Relaxed surfaces of HoPd2Ge (Pnma)

Miller indices refer to the conventional cell with roughly a = 7.4 Å, b = 7.0 Å, c = 5.6 Å. A slab's termination, or an adsorbate's site, needn't be the most stable one. Unless it was free, the lattice is the bulk crystal's, which may come from another functional.

A (101) slab (12 Ge, 12 Ho and 24 Pd atoms), relaxed in r2SCAN:
48
Lattice="7.0697 0 0 0 9.1856 0 0 0 27.5643" pbc="T T F"
Ho 5.302 7.387 7.897
Ho 1.767 2.982 8.148
Ge 1.767 5.957 8.185
Pd 3.951 0.744 8.314
Pd 6.653 0.744 8.314
Ge 5.302 2.793 8.971
Pd 3.88 4.857 9.014
Pd 6.725 4.857 9.014
Ge 1.767 0.329 9.343
Pd 0.367 7.512 9.775
Pd 3.168 7.512 9.775
Pd 0.36 2.453 10.57
Pd 3.174 2.453 10.57
Ge 5.302 6.441 10.577
Ho 5.302 0.337 10.812
Ho 1.767 5.181 11.095
Ho 5.302 3.876 11.994
Ho 1.767 8.853 12.302
Ge 1.767 2.652 12.649
Pd 3.903 6.721 12.62
Pd 6.702 6.721 12.62
Pd 3.902 1.552 13.362
Pd 6.702 1.552 13.362
Ge 5.302 8.68 13.68
Ge 1.767 6.331 13.884
Pd 0.368 4.273 14.202
Pd 3.167 4.273 14.202
Ge 5.302 3.173 14.916
Pd 0.368 8.289 14.944
Pd 3.167 8.289 14.944
Ho 5.302 6.157 15.262
Ho 1.767 1.949 15.571
Ho 5.302 0.644 16.469
Ho 1.767 5.488 16.752
Pd 3.895 3.372 16.995
Pd 6.709 3.372 16.995
Ge 1.767 8.569 16.987
Pd 3.901 7.499 17.789
Pd 6.703 7.499 17.789
Ge 5.302 5.496 18.222
Pd 0.345 0.968 18.551
Pd 3.19 0.968 18.551
Ge 1.767 3.032 18.594
Pd 0.416 5.08 19.25
Pd 3.119 5.08 19.25
Ho 5.302 2.843 19.417
Ge 5.302 9.054 19.38
Ho 1.767 7.623 19.667

A (110) slab (12 Ge, 12 Ho and 24 Pd atoms), relaxed in r2SCAN:
48
Lattice="5.5561 0 0 0 10.1727 0 0 0 29.2718" pbc="T T F"
Ge 4.765 9.708 7.654
Pd 3.257 1.454 7.96
Pd 5.131 7.254 8.256
Ho 4.73 4.346 8.392
Ho 1.947 8.977 8.428
Pd 1.974 5.869 8.558
Ge 1.931 3.406 8.716
Pd 0.437 1.382 8.856
Ge 3.53 7.107 10.12
Pd 5.076 9.138 10.294
Ho 3.562 1.598 10.67
Pd 3.224 4.536 10.781
Pd 0.517 3.359 10.883
Ho 0.768 6.421 11.012
Ge 0.788 0.784 11.405
Pd 2.306 8.94 11.421
Ge 4.759 4.491 12.747
Pd 3.287 6.544 12.746
Pd 5.09 1.926 13.276
Ho 4.742 9.13 13.257
Pd 2.3 0.724 13.423
Ho 1.968 3.729 13.525
Pd 0.473 6.307 13.983
Ge 1.973 8.322 13.981
Ge 3.583 1.851 15.291
Pd 5.083 3.866 15.289
Ho 3.588 6.444 15.747
Pd 3.256 9.449 15.849
Ho 0.814 1.043 16.015
Pd 0.467 8.247 15.996
Pd 2.269 3.629 16.526
Ge 0.797 5.681 16.525
Pd 3.25 1.233 17.851
Ge 4.768 9.388 17.867
Ho 4.789 3.752 18.26
Pd 5.039 6.814 18.389
Pd 2.332 5.637 18.491
Ho 1.994 8.575 18.602
Pd 0.48 1.035 18.978
Ge 2.026 3.066 19.152
Pd 5.119 8.79 20.416
Ge 3.625 6.766 20.555
Pd 3.582 4.303 20.714
Ho 3.609 1.196 20.844
Ho 0.826 5.827 20.88
Pd 0.425 2.919 21.015
Pd 2.299 8.719 21.311
Ge 0.791 0.464 21.618

A (201) slab (16 Ge, 16 Ho and 32 Pd atoms), relaxed in r2SCAN:
64
Lattice="7.0697 0 0 0 13.3036 0 0 0 27.2634" pbc="T T F"
Pd 3.942 1.953 7.794
Pd 6.663 1.953 7.794
Ge 1.767 1.024 8.381
Ho 1.767 3.947 8.386
Ge 5.302 10.903 8.535
Pd 0.33 12.34 8.571
Pd 3.204 12.34 8.571
Ho 1.767 9.867 8.931
Ge 5.302 3.541 9.167
Ge 1.767 6.929 9.228
Ho 5.302 8.093 9.436
Pd 3.865 5.487 9.827
Pd 6.74 5.487 9.827
Ho 5.302 0.493 9.885
Pd 0.367 2.62 10.468
Pd 3.168 2.62 10.468
Pd 3.908 10.606 10.72
Pd 6.697 10.606 10.72
Ho 1.767 12.766 11.11
Pd 0.362 7.789 11.408
Pd 3.173 7.789 11.408
Ho 1.767 5.141 11.797
Ge 5.302 6.449 11.801
Ge 1.767 9.824 11.859
Ho 5.302 3.515 12.293
Ge 5.302 12.134 12.384
Ge 1.767 2.159 12.472
Pd 3.902 0.86 12.807
Pd 6.702 0.86 12.807
Ho 5.302 9.232 13.001
Pd 0.358 11.323 13.463
Pd 3.176 11.323 13.463
Pd 3.893 6.003 13.801
Pd 6.711 6.003 13.801
Ho 1.767 8.094 14.262
Pd 0.367 3.161 14.457
Pd 3.168 3.161 14.457
Ge 5.302 1.862 14.791
Ge 1.767 5.192 14.88
Ho 1.767 0.507 14.97
Ge 5.302 7.501 15.405
Ge 1.767 10.876 15.463
Ho 5.302 12.184 15.466
Pd 3.897 9.537 15.855
Pd 6.707 9.537 15.855
Ho 5.302 4.559 16.153
Pd 0.373 6.72 16.543
Pd 3.162 6.72 16.543
Pd 3.902 1.402 16.795
Pd 6.703 1.402 16.795
Ho 1.767 3.529 17.378
Pd 0.33 11.838 17.437
Pd 3.205 11.838 17.437
Ho 1.767 9.232 17.828
Ge 5.302 10.396 18.035
Ge 1.767 0.481 18.096
Ho 5.302 7.459 18.333
Pd 3.865 4.985 18.693
Pd 6.739 4.985 18.693
Ge 1.767 6.423 18.729
Ho 5.302 0.075 18.877
Ge 5.302 2.998 18.883
Pd 0.407 2.069 19.469
Pd 3.128 2.069 19.469

A (100) slab (8 Ge, 8 Ho and 16 Pd atoms), relaxed in r2SCAN:
32
Lattice="5.5561 0 0 0 7.0697 0 0 0 29.5605" pbc="T T F"
Ho 1.722 1.767 7.973
Ge 0.811 5.302 8.2
Pd 5.089 0.329 8.898
Pd 5.089 3.206 8.898
Pd 2.185 3.907 9.802
Pd 2.185 6.697 9.802
Ge 3.516 1.767 10.202
Ho 4.739 5.302 10.862
Ho 0.756 1.767 11.32
Ge 1.97 5.302 12.001
Pd 3.274 0.365 12.423
Pd 3.274 3.17 12.423
Pd 0.482 3.897 13.449
Pd 0.482 6.707 13.449
Ge 4.738 1.767 13.905
Ho 3.604 5.302 14.562
Ho 1.953 1.767 14.998
Ge 0.818 5.302 15.655
Pd 5.074 0.362 16.111
Pd 5.074 3.173 16.111
Pd 2.282 3.9 17.137
Pd 2.282 6.705 17.137
Ge 3.586 1.767 17.559
Ho 4.8 5.302 18.24
Ho 0.817 1.767 18.698
Ge 2.04 5.302 19.359
Pd 3.371 0.373 19.758
Pd 3.371 3.162 19.758
Pd 0.468 3.864 20.662
Pd 0.468 6.741 20.662
Ge 4.745 1.767 21.361
Ho 3.834 5.302 21.588

A (211) slab (16 Ge, 16 Ho and 32 Pd atoms), relaxed in r2SCAN:
64
Lattice="8.9917 0 0 -2.1253 11.3947 0 0 0 26.573" pbc="T T F"
Pd 1.636 1.201 7.864
Ge 5.104 9.695 8.075
Ge 0.913 3.486 8.458
Ho 3.143 7.673 8.783
Pd -1.564 10.108 8.83
Pd 7.416 4.007 8.914
Pd 0.472 5.918 8.862
Ho 4.106 2.186 9.03
Ho 8.123 1.158 9.282
Pd 3.178 10.779 9.339
Ge 0.731 10.967 9.279
Ho 6.999 7.26 9.487
Pd 2.838 4.683 9.613
Pd 0.603 8.614 9.824
Ge 5.325 4.84 9.905
Pd 1.676 2.118 10.598
Pd 5.154 9.33 10.568
Ge 1.582 6.584 10.939
Pd 6.159 2.697 11.159
Ho -0.211 4.221 11.323
Pd 4.05 6.697 11.339
Ge 6.354 0.222 11.501
Pd 3.871 0.682 11.54
Ho -1.176 10.249 11.712
Ho 2.546 9.25 12.046
Pd -0.508 7.28 12.179
Ho 3.617 3.827 12.274
Ge 6.074 7.833 12.331
Pd 8.411 1.38 12.355
Pd 6.183 5.328 12.484
Ge 1.926 1.415 12.974
Pd 1.697 5.96 13.282
Pd 5.169 10.131 13.291
Ge 7.066 3.28 13.599
Pd 0.684 10.762 14.089
Pd 0.581 3.316 14.218
Ge 0.793 8.257 14.242
Ho 5.374 0.869 14.299
Pd -1.618 8.81 14.394
Ho 4.32 6.84 14.527
Ho -0.95 5.841 14.861
Pd 5.121 4.013 15.033
Ge 2.638 4.474 15.072
Pd 2.817 9.393 15.234
Ho 0.211 0.475 15.25
Pd 2.833 1.999 15.414
Ge 5.284 9.506 15.634
Pd 7.316 2.577 15.975
Pd 1.712 6.761 16.005
Pd 6.264 7.476 16.749
Ge 1.542 11.25 16.668
Pd 6.153 0.013 16.96
Ho -0.132 8.83 17.086
Pd 3.689 5.311 17.234
Ho 0.869 3.538 17.291
Ge 6.136 5.123 17.294
Ho 4.886 2.509 17.543
Pd 1.575 0.689 17.659
Pd -0.561 5.982 17.743
Pd 6.395 10.173 17.711
Ho 3.724 8.417 17.79
Ge 8.078 1.209 18.115
Ge 1.763 6.395 18.498
Pd 7.356 3.495 18.709

A (210) slab (16 Ge, 16 Ho and 32 Pd atoms), relaxed in r2SCAN:
64
Lattice="5.5561 0 0 0 15.9194 0 0 0 27.7944" pbc="T T F"
Pd 1.94 0.183 7.963
Pd 0.838 8.143 7.963
Ho 3.717 6.759 8.355
Ho 4.618 14.719 8.355
Pd 5.079 3.886 8.716
Pd 3.255 11.846 8.716
Ge 3.605 1.883 8.847
Ge 0.953 5.881 8.81
Ge 4.729 9.843 8.847
Ge 1.825 13.841 8.81
Pd 2.441 4.056 9.593
Pd 0.338 12.016 9.593
Ho 0.828 1.638 10.079
Ho 1.95 9.598 10.079
Pd 5.169 7.656 10.486
Pd 3.165 15.616 10.486
Pd 2.261 6.553 10.931
Pd 0.517 14.513 10.931
Ho 4.818 4.876 11.294
Ho 3.517 12.835 11.294
Pd 3.311 2.207 11.638
Pd 5.024 10.166 11.638
Ge 2.035 4.273 12.205
Ge 0.743 12.233 12.205
Ge 4.773 0.286 12.289
Ge 3.562 8.245 12.289
Pd 0.504 2.402 12.905
Pd 2.274 10.362 12.905
Ho 0.812 7.79 13.294
Ho 1.966 15.75 13.294
Pd 3.273 5.965 13.653
Pd 5.062 13.924 13.653
Pd 0.494 4.913 14.141
Pd 2.284 12.873 14.141
Ho 3.59 3.088 14.5
Ho 4.744 11.048 14.5
Pd 5.052 0.516 14.889
Pd 3.282 8.476 14.889
Ge 0.784 2.633 15.505
Ge 1.994 10.592 15.505
Ge 4.813 6.605 15.59
Ge 3.521 14.565 15.59
Pd 2.245 0.712 16.156
Pd 0.533 8.671 16.156
Ho 2.04 6.002 16.5
Ho 0.739 13.962 16.5
Pd 5.04 4.325 16.863
Pd 3.295 12.285 16.863
Pd 2.391 3.222 17.308
Pd 0.387 11.182 17.308
Ho 4.728 1.28 17.715
Ho 3.607 9.24 17.715
Pd 5.219 6.822 18.201
Pd 3.116 14.781 18.201
Ge 1.951 1.035 18.948
Ge 0.827 8.995 18.948
Ge 3.731 4.997 18.984
Ge 4.603 12.956 18.984
Pd 2.301 6.992 19.078
Pd 0.477 14.951 19.078
Ho 0.938 4.119 19.439
Ho 1.84 12.078 19.439
Pd 3.616 2.735 19.831
Pd 4.718 10.695 19.831
